Relaxed point defects in Ti5Sn5Ir3Pt2Li3 (I-4m2)

Each is one defect in a periodic cell, named by the atoms that it adds and removes. Nearby atoms may have rearranged, and its site needn't be the most stable one. Unless it was free, the lattice is the bulk crystal's, which may come from another functional.

Ti in place of one Pt atom (Ir15Li15Pt9Sn25Ti26, charge -2), loosely relaxed in r2SCAN+rVV10:
90
Lattice="8.7755 4.3877 0 4.3877 -8.7755 0 2.1939 2.1939 -15.6562" pbc="T T T"
Sn 8.779 -4.382 -15.649
Ir 6.555 -4.406 -14.132
Ir 11.002 -4.406 -14.12
Li 4.401 -2.197 -14.083
Li 8.774 -2.2 -14.067
Li 13.143 -2.196 -14.08
Ir 6.55 0.023 -14.125
Ir 10.991 0.016 -14.135
Li 4.395 2.176 -14.104
Li 8.769 2.214 -14.109
Ir 10.969 4.387 -14.092
Ti 8.765 0.097 -12.572
Sn 6.599 -6.576 -12.5
Ti 8.785 -4.492 -12.526
Sn 6.613 -2.204 -12.46
Ti 4.378 -0.004 -12.482
Ti 13.155 -0.006 -12.506
Sn 6.583 2.194 -12.479
Sn 10.948 2.187 -12.499
Ti 8.786 4.388 -12.48
Sn 10.921 -2.2 -12.449
Pt 4.343 -2.201 -10.975
Pt 13.202 -2.19 -10.973
Ti 8.76 -2.171 -10.948
Pt 4.393 2.15 -10.934
Pt 8.769 2.24 -10.932
Sn 8.783 -4.34 -9.461
Ti 6.585 -6.588 -9.423
Sn 4.389 -4.388 -9.425
Ti 11.076 -2.19 -9.363
Sn 4.391 -0.023 -9.404
Sn 8.772 -0.023 -9.433
Ti 6.579 2.192 -9.398
Ti 10.971 2.202 -9.421
Sn 8.77 4.406 -9.402
Ti 6.477 -2.209 -9.334
Ir 6.564 -4.428 -7.794
Ir 10.982 -4.412 -7.785
Li 4.362 -2.204 -7.802
Li 8.775 -2.197 -7.845
Li 13.185 -2.184 -7.808
Ir 2.192 -0.001 -7.825
Ir 6.559 0.024 -7.779
Ir 10.991 0.043 -7.788
Li 4.385 2.213 -7.841
Li 8.774 2.182 -7.832
Sn 6.584 -6.606 -6.209
Ti 4.389 -4.389 -6.231
Ti 8.77 -4.399 -6.228
Sn 6.585 -2.204 -6.226
Sn 10.961 -2.185 -6.234
Ti 4.399 0.004 -6.227
Ti 8.772 0.01 -6.226
Sn 6.578 2.196 -6.199
Sn 10.964 2.219 -6.209
Ti 8.76 4.385 -6.229
Pt 4.378 -6.583 -4.698
Pt 4.389 -2.192 -4.696
Pt 8.775 -2.195 -4.699
Pt 4.385 2.189 -4.683
Pt 8.776 2.196 -4.686
Ti 6.578 -6.583 -3.168
Sn 4.389 -4.388 -3.177
Sn 8.772 -4.388 -3.173
Ti 2.195 -2.191 -3.17
Ti 6.579 -2.197 -3.173
Ti 10.967 -2.194 -3.18
Sn 4.387 -0.004 -3.167
Sn 8.773 -0.003 -3.174
Ti 6.58 2.189 -3.168
Sn 8.775 4.39 -3.174
Li 4.393 -6.579 -1.559
Ir 6.579 -4.389 -1.584
Ir 10.967 -4.39 -1.598
Li 4.384 -2.194 -1.552
Li 8.768 -2.197 -1.56
Ir 2.19 0.009 -1.587
Ir 6.583 -0.006 -1.586
Ir 10.97 0.003 -1.601
Li 4.389 2.19 -1.553
Li 8.776 2.194 -1.567
Ti 4.377 -4.387 -0.005
Ti 8.783 -4.391 -0.003
Ti 13.158 -4.383 -0.004
Sn 2.176 -2.197 -0.018
Sn 6.576 -2.201 -0.002
Sn 10.969 -2.194 -0.03
Ti 4.387 0.001 0.001
Ti 8.779 -0.005 -0.006
Sn 6.597 2.198 -0.017

Ti in place of one Pt atom (Ir15Li15Pt9Sn25Ti26, charge -4, atomic moments summing to 1.7 μB), relaxed in r2SCAN+rVV10:
90
Lattice="8.7755 4.3877 0 4.3877 -8.7755 0 2.1939 2.1939 -15.6562" pbc="T T T"
Ti 10.969 -2.202 -15.651
Sn 8.776 -4.386 -15.642
Sn 8.762 -0.012 -15.642
Ti 6.575 2.19 -15.649
Ir 6.532 -4.413 -14.161
Ir 11.009 -4.405 -14.128
Li 4.372 -2.204 -14.094
Li 8.759 -2.199 -14.071
Li 13.146 -2.195 -14.072
Ir 6.522 0.017 -14.143
Ir 10.998 0.007 -14.143
Li 4.399 2.224 -14.061
Li 8.75 2.155 -14.064
Ir 10.962 4.382 -14.098
Sn 6.606 -6.572 -12.498
Sn 6.554 -2.207 -12.515
Sn 10.94 -2.192 -12.467
Ti 4.377 -0.013 -12.489
Ti 13.149 -0.007 -12.504
Sn 6.578 2.185 -12.474
Sn 10.929 2.179 -12.498
Ti 8.765 4.392 -12.485
Ti 8.782 -4.358 -12.418
Ti 8.765 -0.041 -12.418
Pt 4.324 -2.2 -10.984
Ti 8.721 -2.198 -10.981
Pt 13.208 -2.198 -10.989
Pt 4.388 2.14 -10.924
Pt 8.766 2.235 -10.92
Ti 6.619 -2.21 -9.488
Ti 10.953 -2.191 -9.461
Ti 6.588 -6.583 -9.419
Sn 4.386 -4.393 -9.429
Sn 8.791 -4.374 -9.418
Sn 4.397 -0.035 -9.406
Sn 8.779 -0.027 -9.417
Ti 6.58 2.185 -9.402
Ti 10.957 2.19 -9.415
Sn 8.764 4.413 -9.405
Li 4.425 -2.215 -7.858
Li 13.131 -2.183 -7.852
Ir 6.565 -4.445 -7.777
Ir 10.984 -4.436 -7.758
Li 8.776 -2.205 -7.848
Ir 2.193 -0.004 -7.813
Ir 6.567 0.036 -7.765
Ir 10.986 0.05 -7.77
Li 4.389 2.199 -7.842
Li 8.77 2.179 -7.841
Sn 6.575 -6.61 -6.213
Ti 4.387 -4.391 -6.239
Ti 8.766 -4.404 -6.233
Sn 6.583 -2.206 -6.243
Sn 10.962 -2.192 -6.242
Ti 4.394 -0.01 -6.235
Ti 8.777 0.002 -6.235
Sn 6.578 2.186 -6.191
Sn 10.971 2.215 -6.213
Ti 8.766 4.387 -6.235
Pt 4.377 -6.586 -4.693
Pt 4.391 -2.195 -4.693
Pt 8.771 -2.202 -4.696
Pt 4.379 2.182 -4.682
Pt 8.777 2.195 -4.683
Ti 6.575 -6.584 -3.168
Sn 4.38 -4.391 -3.176
Sn 8.768 -4.394 -3.173
Ti 2.194 -2.193 -3.173
Ti 6.576 -2.206 -3.176
Ti 10.96 -2.199 -3.181
Sn 4.384 -0.008 -3.167
Sn 8.766 -0.008 -3.181
Ti 6.575 2.185 -3.166
Sn 8.771 4.388 -3.174
Li 4.394 -6.585 -1.552
Ir 6.573 -4.392 -1.596
Ir 10.965 -4.401 -1.602
Li 8.752 -2.203 -1.555
Ir 2.186 0.004 -1.592
Ir 6.58 -0.013 -1.59
Ir 10.958 0.002 -1.604
Li 8.769 2.188 -1.569
Li 4.385 -2.198 -1.545
Li 4.381 2.188 -1.547
Ti 4.368 -4.391 -0.005
Sn 2.165 -2.193 -0.017
Sn 10.956 -2.201 -0.041
Ti 8.76 -0.009 -0.001
Sn 6.593 2.185 -0.011
Ti 8.772 4.384 0.001

Ti in place of one Pt atom (Ir15Li15Pt9Sn25Ti26, charge +1, atomic moments summing to 0.8 μB), loosely relaxed in r2SCAN+rVV10:
90
Lattice="8.7755 4.3877 0 4.3877 -8.7755 0 2.1939 2.1939 -15.6562" pbc="T T T"
Ir 6.567 -4.405 -14.11
Ir 10.983 -4.407 -14.107
Li 4.386 -2.187 -14.106
Li 8.773 -2.196 -14.119
Li 13.155 -2.196 -14.101
Ir 6.566 0.03 -14.113
Ir 10.973 0.023 -14.11
Li 4.389 2.171 -14.123
Li 8.77 2.217 -14.125
Ir 10.965 4.388 -14.074
Sn 6.582 -6.58 -12.488
Ti 8.77 -4.453 -12.528
Sn 6.584 -2.18 -12.498
Sn 10.949 -2.184 -12.477
Ti 4.369 0.009 -12.484
Ti 13.157 0.003 -12.502
Ti 8.766 0.059 -12.541
Sn 6.577 2.194 -12.476
Sn 10.963 2.19 -12.489
Ti 8.79 4.381 -12.48
Pt 4.359 -2.193 -10.958
Pt 13.185 -2.192 -10.952
Ti 8.741 -2.234 -10.946
Pt 4.385 2.167 -10.938
Pt 8.775 2.218 -10.946
Ti 6.574 -6.597 -9.414
Sn 4.384 -4.387 -9.424
Sn 8.776 -4.376 -9.411
Ti 6.513 -2.208 -9.37
Ti 11.028 -2.189 -9.358
Sn 4.39 -0.007 -9.406
Sn 8.797 -0.023 -9.427
Ti 6.582 2.193 -9.405
Ti 10.977 2.208 -9.417
Sn 8.772 4.392 -9.406
Ir 6.561 -4.408 -7.797
Ir 10.985 -4.397 -7.799
Li 4.365 -2.201 -7.795
Li 8.776 -2.196 -7.797
Li 13.188 -2.188 -7.794
Ir 2.193 0.001 -7.83
Ir 6.572 0.012 -7.799
Ir 10.997 0.016 -7.798
Li 4.385 2.198 -7.817
Li 8.781 2.186 -7.818
Sn 6.587 -6.601 -6.212
Ti 4.388 -4.389 -6.225
Ti 8.775 -4.397 -6.208
Sn 6.586 -2.197 -6.217
Sn 10.966 -2.191 -6.214
Ti 4.404 0 -6.226
Ti 8.784 0.008 -6.208
Sn 6.583 2.195 -6.214
Sn 10.965 2.212 -6.214
Ti 8.764 4.385 -6.222
Pt 4.388 -6.585 -4.701
Pt 4.389 -2.192 -4.704
Pt 8.773 -2.192 -4.698
Pt 4.39 2.191 -4.696
Pt 8.773 2.192 -4.697
Ti 6.581 -6.586 -3.172
Sn 4.389 -4.387 -3.179
Sn 8.773 -4.388 -3.172
Ti 2.194 -2.193 -3.176
Ti 6.577 -2.191 -3.174
Ti 10.97 -2.194 -3.177
Sn 4.387 -0.002 -3.172
Sn 8.775 0.001 -3.169
Ti 6.581 2.193 -3.172
Sn 8.773 4.388 -3.173
Li 4.387 -6.582 -1.569
Ir 6.579 -4.387 -1.583
Ir 10.964 -4.387 -1.586
Li 4.379 -2.191 -1.567
Li 8.774 -2.193 -1.57
Ir 2.19 0.001 -1.583
Ir 6.581 0.002 -1.582
Ir 10.972 0 -1.589
Li 4.392 2.189 -1.565
Li 8.774 2.196 -1.57
Sn 6.582 -6.579 -0.011
Ti 4.377 -4.383 -0.022
Ti 8.781 -4.387 -0.02
Ti 13.159 -4.382 -0.005
Sn 2.178 -2.197 -0.014
Sn 6.576 -2.198 -0.013
Sn 10.967 -2.193 -0.017
Ti 4.385 0.004 -0.004
Ti 8.775 -0.004 -0.009
Sn 6.594 2.201 -0.012

Ti in place of one Pt atom (Ir15Li15Pt9Sn25Ti26, charge -1, atomic moments summing to 0.9 μB), loosely relaxed in r2SCAN+rVV10:
90
Lattice="8.7755 4.3877 0 4.3877 -8.7755 0 2.1939 2.1939 -15.6562" pbc="T T T"
Sn 8.77 -0.006 -15.654
Ti 6.579 2.194 -15.652
Ir 6.559 -4.412 -14.126
Ir 10.989 -4.405 -14.112
Li 4.383 -2.197 -14.097
Li 8.77 -2.194 -14.088
Li 13.162 -2.193 -14.095
Ir 6.555 0.022 -14.112
Ir 10.988 0.02 -14.124
Li 4.393 2.187 -14.095
Li 8.766 2.204 -14.099
Ir 10.967 4.389 -14.086
Sn 6.593 -6.579 -12.488
Ti 8.783 -4.411 -12.48
Sn 6.575 -2.21 -12.515
Sn 10.96 -2.182 -12.497
Ti 4.379 -0.006 -12.484
Ti 8.762 0.036 -12.486
Ti 13.159 -0.002 -12.497
Sn 6.58 2.197 -12.473
Sn 10.953 2.191 -12.495
Ti 8.782 4.394 -12.481
Pt 4.35 -2.195 -10.975
Ti 8.748 -2.191 -10.962
Pt 13.193 -2.193 -10.965
Pt 4.389 2.155 -10.939
Pt 8.775 2.235 -10.941
Ti 6.587 -6.589 -9.414
Sn 4.39 -4.386 -9.425
Sn 8.768 -4.375 -9.417
Ti 6.557 -2.204 -9.372
Ti 10.981 -2.196 -9.409
Sn 4.393 -0.019 -9.409
Sn 8.801 -0.011 -9.418
Ti 6.584 2.19 -9.407
Ti 10.97 2.207 -9.418
Sn 8.775 4.405 -9.408
Ir 6.566 -4.425 -7.785
Ir 10.981 -4.403 -7.797
Li 4.378 -2.205 -7.817
Li 8.772 -2.195 -7.835
Li 13.173 -2.182 -7.818
Ir 2.196 -0.001 -7.822
Ir 6.573 0.023 -7.792
Ir 10.991 0.03 -7.791
Li 4.387 2.201 -7.831
Li 8.777 2.189 -7.826
Sn 6.583 -6.607 -6.208
Ti 4.387 -4.389 -6.232
Ti 8.769 -4.398 -6.216
Sn 6.587 -2.2 -6.227
Sn 10.96 -2.189 -6.23
Ti 4.402 0 -6.232
Ti 8.779 0.008 -6.216
Sn 6.58 2.198 -6.208
Sn 10.967 2.214 -6.213
Ti 8.764 4.388 -6.231
Pt 4.378 -6.585 -4.7
Pt 4.392 -2.191 -4.701
Pt 8.773 -2.194 -4.697
Pt 4.387 2.189 -4.688
Pt 8.774 2.196 -4.692
Ti 6.579 -6.585 -3.17
Sn 4.389 -4.388 -3.179
Sn 8.771 -4.389 -3.172
Ti 2.195 -2.193 -3.174
Ti 6.578 -2.195 -3.174
Ti 10.967 -2.194 -3.178
Sn 4.387 -0.004 -3.169
Sn 8.772 -0.001 -3.172
Ti 6.58 2.19 -3.169
Sn 8.775 4.389 -3.173
Li 4.392 -6.582 -1.563
Ir 6.578 -4.387 -1.583
Ir 10.966 -4.39 -1.591
Li 4.384 -2.192 -1.556
Li 8.767 -2.194 -1.562
Ir 2.191 0.004 -1.584
Ir 6.581 -0.005 -1.581
Ir 10.97 0.003 -1.594
Li 4.388 2.187 -1.556
Li 8.776 2.194 -1.567
Sn 6.583 -6.576 0.001
Ti 4.377 -4.388 -0.016
Ti 8.78 -4.389 -0.014
Sn 2.179 -2.196 -0.012
Sn 10.968 -2.194 -0.025
Ti 0 0.001 -0.004
Ti 8.771 -0.004 -0.004
Sn 6.592 2.196 -0.011

Ti in place of one Pt atom (Ir15Li15Pt9Sn25Ti26, charge -3, atomic moments summing to 0.9 μB), loosely relaxed in r2SCAN+rVV10:
90
Lattice="8.7755 4.3877 0 4.3877 -8.7755 0 2.1939 2.1939 -15.6562" pbc="T T T"
Ti 6.576 2.188 -15.651
Sn 8.774 -4.388 -15.644
Sn 8.765 -0.01 -15.645
Ir 6.542 -4.408 -14.14
Ir 11.003 -4.408 -14.125
Li 4.382 -2.202 -14.087
Li 8.765 -2.199 -14.081
Li 13.158 -2.194 -14.088
Ir 6.537 0.01 -14.125
Ir 10.996 0.012 -14.138
Li 4.397 2.215 -14.07
Li 8.753 2.162 -14.073
Ir 10.964 4.383 -14.094
Sn 6.598 -6.577 -12.496
Sn 6.587 -2.209 -12.497
Sn 10.957 -2.186 -12.511
Ti 4.382 -0.013 -12.487
Ti 13.156 -0.003 -12.501
Sn 6.576 2.187 -12.476
Sn 10.939 2.181 -12.493
Ti 8.766 4.39 -12.489
Ti 8.78 -4.365 -12.425
Ti 8.762 -0.035 -12.422
Pt 4.346 -2.198 -10.981
Pt 13.194 -2.198 -10.989
Ti 8.814 -2.209 -10.94
Pt 4.381 2.148 -10.934
Pt 8.766 2.23 -10.931
Ti 6.622 -2.199 -9.492
Ti 10.941 -2.177 -9.466
Ti 6.576 -6.591 -9.419
Sn 4.387 -4.391 -9.429
Sn 8.759 -4.399 -9.403
Sn 4.389 -0.03 -9.411
Sn 8.764 -0.007 -9.41
Ti 6.572 2.184 -9.408
Ti 10.957 2.192 -9.421
Sn 8.759 4.409 -9.409
Li 4.417 -2.213 -7.853
Ir 6.558 -4.437 -7.781
Ir 10.973 -4.433 -7.771
Li 8.77 -2.205 -7.834
Li 13.129 -2.184 -7.848
Ir 2.187 -0.006 -7.817
Ir 6.559 0.028 -7.776
Ir 10.98 0.046 -7.78
Li 4.38 2.184 -7.831
Li 8.765 2.188 -7.838
Sn 6.571 -6.611 -6.214
Ti 4.381 -4.393 -6.236
Ti 8.76 -4.404 -6.228
Sn 6.578 -2.205 -6.24
Sn 10.961 -2.192 -6.239
Ti 4.386 -0.012 -6.231
Ti 8.771 0.002 -6.233
Sn 6.573 2.185 -6.198
Sn 10.966 2.211 -6.216
Ti 8.757 4.387 -6.237
Pt 4.375 -6.587 -4.695
Pt 4.387 -2.196 -4.695
Pt 8.768 -2.201 -4.699
Pt 4.378 2.181 -4.686
Pt 8.773 2.193 -4.689
Ti 6.574 -6.586 -3.168
Sn 4.381 -4.392 -3.175
Sn 8.768 -4.394 -3.174
Ti 2.192 -2.195 -3.173
Ti 6.575 -2.205 -3.175
Ti 10.96 -2.198 -3.18
Sn 4.383 -0.009 -3.167
Sn 8.767 -0.007 -3.18
Ti 6.575 2.185 -3.168
Sn 8.77 4.386 -3.175
Li 4.393 -6.585 -1.554
Ir 6.574 -4.392 -1.592
Ir 10.965 -4.398 -1.598
Li 8.755 -2.2 -1.556
Ir 2.186 0.002 -1.588
Ir 6.58 -0.011 -1.588
Ir 10.96 0.002 -1.598
Li 8.771 2.188 -1.568
Li 4.384 -2.2 -1.547
Li 4.38 2.186 -1.55
Ti 4.373 -4.391 -0.003
Ti 8.776 -4.395 -0.002
Sn 2.172 -2.195 -0.012
Sn 10.961 -2.198 -0.033
Ti 8.765 -0.006 -0.001
Sn 6.592 2.185 -0.012
Ti 8.774 4.385 -0.001

Ti in place of one Pt atom (Ir15Li15Pt9Sn25Ti26, charge -5, atomic moments summing to 0.9 μB), loosely relaxed in r2SCAN+rVV10:
90
Lattice="8.7755 4.3877 0 4.3877 -8.7755 0 2.1939 2.1939 -15.6562" pbc="T T T"
Ti 6.566 -2.198 -15.653
Ti 10.963 6.579 -15.655
Sn 8.776 -4.385 -15.638
Ti 10.969 -2.202 -15.649
Sn 8.763 -0.014 -15.638
Ti 6.575 2.189 -15.648
Ir 6.529 -4.413 -14.162
Ir 11.006 0.007 -14.155
Ir 11.015 -4.405 -14.139
Li 4.395 -2.206 -14.076
Li 8.766 -2.199 -14.056
Li 13.134 -2.193 -14.066
Ir 6.521 0.013 -14.144
Li 4.398 2.221 -14.06
Li 8.753 2.156 -14.064
Ir 10.963 4.381 -14.101
Sn 6.606 -6.576 -12.501
Sn 6.614 -2.209 -12.477
Sn 10.91 -2.19 -12.46
Ti 4.389 -0.02 -12.487
Ti 13.152 -0.006 -12.504
Sn 6.575 2.189 -12.477
Sn 10.927 2.175 -12.501
Ti 8.758 4.396 -12.486
Ti 8.772 -4.392 -12.443
Ti 8.757 -0.005 -12.444
Pt 4.327 -2.204 -10.997
Pt 13.205 -2.194 -10.996
Ti 8.757 -2.198 -10.919
Pt 4.385 2.124 -10.924
Pt 8.764 2.253 -10.92
Ti 6.616 -2.213 -9.502
Ti 10.939 -2.185 -9.481
Ti 6.588 -6.583 -9.42
Sn 4.387 -4.392 -9.432
Sn 8.784 -4.381 -9.431
Sn 4.395 -0.044 -9.406
Sn 8.769 -0.018 -9.429
Ti 6.576 2.184 -9.403
Ti 10.955 2.189 -9.421
Sn 8.762 4.421 -9.405
Li 4.427 -2.217 -7.863
Li 8.771 -2.204 -7.853
Li 13.125 -2.18 -7.857
Ir 6.561 -4.455 -7.766
Ir 10.985 -4.434 -7.755
Ir 2.19 -0.004 -7.807
Ir 6.561 0.042 -7.753
Ir 10.987 0.053 -7.768
Li 4.387 2.197 -7.846
Li 8.768 2.181 -7.847
Sn 6.574 -6.615 -6.209
Ti 4.384 -4.391 -6.24
Ti 8.765 -4.404 -6.235
Sn 6.582 -2.208 -6.245
Sn 10.959 -2.19 -6.244
Ti 4.393 -0.011 -6.236
Ti 8.775 0.004 -6.238
Sn 6.577 2.19 -6.189
Sn 10.969 2.216 -6.213
Ti 8.762 4.388 -6.237
Pt 4.375 -6.585 -4.692
Pt 4.39 -2.195 -4.691
Pt 8.769 -2.201 -4.695
Pt 4.378 2.179 -4.678
Pt 8.776 2.198 -4.681
Ti 6.574 -6.584 -3.166
Sn 4.381 -4.391 -3.176
Sn 8.768 -4.394 -3.174
Ti 2.194 -2.193 -3.172
Ti 6.576 -2.206 -3.175
Ti 10.959 -2.198 -3.182
Sn 4.384 -0.009 -3.164
Sn 8.766 -0.007 -3.182
Ti 6.575 2.184 -3.166
Sn 8.771 4.389 -3.174
Ir 6.573 -4.392 -1.599
Ir 10.966 -4.403 -1.607
Li 8.751 -2.203 -1.553
Ir 2.184 0.005 -1.595
Ir 6.582 -0.015 -1.593
Ir 10.958 0.004 -1.61
Li 8.77 2.187 -1.568
Li 4.395 -6.583 -1.55
Li 4.385 -2.201 -1.541
Li 4.381 2.188 -1.544
Sn 2.166 -2.194 -0.017
Sn 10.959 -2.2 -0.045
Ti 8.767 -0.01 0
Sn 6.595 2.184 -0.014

Ir in place of one Li atom (Ir16Li14Pt10Sn25Ti25, charge -4), loosely relaxed in r2SCAN+rVV10:
90
Lattice="8.7755 4.3877 0 4.3877 -8.7755 0 2.1939 2.1939 -15.6562" pbc="T T T"
Ti 10.964 -2.196 -15.652
Sn 8.775 -4.392 -15.649
Ir 6.573 -4.39 -14.111
Ir 10.976 -4.393 -14.101
Li 4.384 -2.212 -14.1
Li 8.772 -2.175 -14.066
Li 13.154 -2.194 -14.104
Ir 6.583 -0.013 -14.109
Ir 10.97 -0.01 -14.098
Li 4.393 2.172 -14.084
Li 8.779 2.186 -14.106
Ir 10.961 4.373 -14.104
Sn 6.568 -6.588 -12.519
Ti 8.777 -4.388 -12.528
Sn 6.558 -2.208 -12.476
Sn 10.991 -2.205 -12.472
Ti 4.383 -0.035 -12.508
Ti 8.775 -0.001 -12.462
Ti 13.157 -0.002 -12.484
Sn 6.605 2.179 -12.503
Sn 10.951 2.182 -12.494
Ti 8.776 4.383 -12.48
Pt 8.774 -2.174 -11.072
Pt 4.382 2.084 -11.08
Pt 4.352 -2.186 -10.996
Pt 13.193 -2.193 -10.987
Pt 8.775 2.185 -10.95
Sn 8.783 -4.546 -9.617
Sn 4.424 -4.369 -9.463
Ti 6.574 -6.594 -9.423
Sn 4.354 -0.005 -9.436
Sn 8.771 -0.041 -9.36
Ti 6.575 2.195 -9.421
Ti 10.976 2.213 -9.423
Sn 8.769 4.405 -9.439
Ti 6.663 -2.135 -9.309
Ti 10.895 -2.121 -9.31
Ir 8.783 -2.61 -7.986
Ir 6.516 -4.451 -7.805
Ir 11.056 -4.433 -7.8
Li 4.377 -2.186 -7.814
Li 13.172 -2.164 -7.822
Ir 2.178 0.021 -7.827
Ir 6.482 0.137 -7.822
Ir 11.06 0.152 -7.839
Li 4.392 2.223 -7.782
Li 8.764 2.214 -7.816
Ti 8.778 -0.105 -6.375
Sn 6.591 -6.589 -6.206
Ti 4.424 -4.36 -6.249
Ti 8.78 -4.304 -6.2
Sn 6.634 -2.143 -6.248
Sn 10.926 -2.126 -6.247
Ti 4.378 0.022 -6.228
Sn 6.575 2.221 -6.174
Sn 10.951 2.242 -6.192
Ti 8.743 4.406 -6.239
Pt 4.385 -6.574 -4.693
Pt 4.4 -2.182 -4.696
Pt 8.77 2.222 -4.662
Pt 4.377 2.167 -4.643
Pt 8.775 -2.195 -4.55
Ti 6.574 -6.583 -3.167
Sn 4.381 -4.382 -3.177
Ti 2.194 -2.191 -3.173
Ti 6.579 -2.202 -3.167
Ti 10.97 -2.188 -3.168
Sn 4.39 -0.016 -3.152
Sn 8.768 0.03 -3.177
Ti 6.579 2.195 -3.16
Sn 8.775 4.404 -3.165
Sn 8.775 -4.411 -3.128
Li 4.387 -6.572 -1.555
Ir 6.564 -4.398 -1.559
Ir 10.981 -4.392 -1.553
Li 4.388 -2.208 -1.553
Li 8.772 -2.18 -1.583
Ir 2.191 -0.001 -1.567
Ir 6.58 0 -1.555
Ir 10.967 0.007 -1.569
Li 8.775 2.2 -1.563
Li 4.383 2.175 -1.549
Ti 4.385 -4.392 0.001
Sn 2.19 -2.197 0
Sn 6.586 -2.201 0.001
Sn 10.96 -2.192 -0.007
Ti 4.387 -0.011 0.001
Ti 8.776 -0.004 -0.005
Sn 6.581 2.191 0
Ti 8.774 4.386 -0.004

Ir in place of one Ti atom (Ir16Li15Pt10Sn25Ti24, charge -1, atomic moments summing to 1.8 μB), relaxed in r2SCAN+rVV10:
90
Lattice="8.7755 4.3877 0 4.3877 -8.7755 0 2.1939 2.1939 -15.6562" pbc="T T T"
Sn 4.392 -0.013 -15.654
Sn 8.783 0.002 -15.653
Sn 8.799 4.399 -15.653
Sn 13.181 0.008 -15.648
Ti 6.561 2.189 -15.645
Li 4.174 2.187 -14.201
Ir 6.608 -4.381 -14.062
Ir 10.981 -4.39 -14.084
Li 4.382 -2.193 -14.091
Li 8.786 -2.189 -14.09
Li 13.285 -2.193 -14.107
Ir 6.59 -0.012 -14.079
Ir 10.982 -0.003 -14.081
Li 8.767 2.2 -14.099
Ir 10.985 4.337 -14.033
Ti 8.789 -4.409 -12.495
Sn 6.582 -2.2 -12.48
Sn 10.979 -2.198 -12.49
Ti 4.387 0.01 -12.492
Ti 8.775 -0.002 -12.486
Ti 13.169 -0.014 -12.485
Sn 6.565 2.187 -12.497
Sn 10.969 2.174 -12.469
Ti 8.775 4.389 -12.487
Sn 6.581 -6.589 -12.443
Pt 4.39 -2.2 -10.95
Pt 8.776 -2.196 -10.961
Pt 8.767 2.185 -10.956
Pt 13.152 -2.196 -10.937
Pt 4.396 2.191 -10.935
Ti 6.58 -6.585 -9.407
Sn 4.385 -4.389 -9.42
Sn 8.77 -4.385 -9.425
Ti 6.58 -2.196 -9.427
Ti 10.964 -2.198 -9.428
Sn 4.385 -0.007 -9.423
Sn 8.772 -0.005 -9.425
Ti 6.58 2.193 -9.43
Ti 10.965 2.188 -9.426
Sn 8.773 4.38 -9.425
Ir 6.578 -4.387 -7.827
Ir 10.966 -4.387 -7.83
Li 4.38 -2.197 -7.829
Li 8.77 -2.193 -7.825
Li 13.151 -2.196 -7.83
Ir 2.19 -0.007 -7.831
Ir 6.579 0 -7.83
Ir 10.964 -0.001 -7.83
Li 4.393 2.191 -7.83
Li 8.772 2.188 -7.83
Sn 6.576 -6.586 -6.235
Ti 4.383 -4.39 -6.231
Ti 8.768 -4.389 -6.237
Sn 6.571 -2.192 -6.235
Sn 10.96 -2.194 -6.232
Ti 4.381 -0.004 -6.233
Ti 8.769 0.003 -6.231
Sn 6.577 2.194 -6.232
Sn 10.965 2.19 -6.228
Ti 8.772 4.385 -6.241
Pt 4.382 -6.581 -4.716
Pt 4.385 -2.195 -4.707
Pt 8.759 -2.186 -4.717
Pt 4.381 2.186 -4.718
Pt 8.769 2.193 -4.708
Ti 6.574 -6.58 -3.17
Sn 4.379 -4.394 -3.175
Sn 8.728 -4.386 -3.203
Ti 2.191 -2.2 -3.165
Ti 6.573 -2.187 -3.17
Ti 10.961 -2.198 -3.177
Sn 4.391 0 -3.176
Sn 8.764 0.004 -3.17
Ti 6.57 2.205 -3.17
Sn 8.786 4.389 -3.182
Ir 6.567 -4.381 -1.586
Ir 10.885 -4.376 -1.645
Li 8.787 -2.191 -1.557
Ir 2.224 0.008 -1.586
Ir 6.571 0.004 -1.579
Ir 10.965 -0.003 -1.59
Li 4.4 2.195 -1.552
Li 4.403 -6.642 -1.532
Li 4.391 -2.204 -1.546
Li 8.802 2.239 -1.535
Ir 13.061 -4.382 -0.137
Sn 6.597 -6.565 -0.002
Ti 4.398 -4.407 -0.006
Ti 8.793 -4.383 -0.01
Ti 8.772 0.015 0
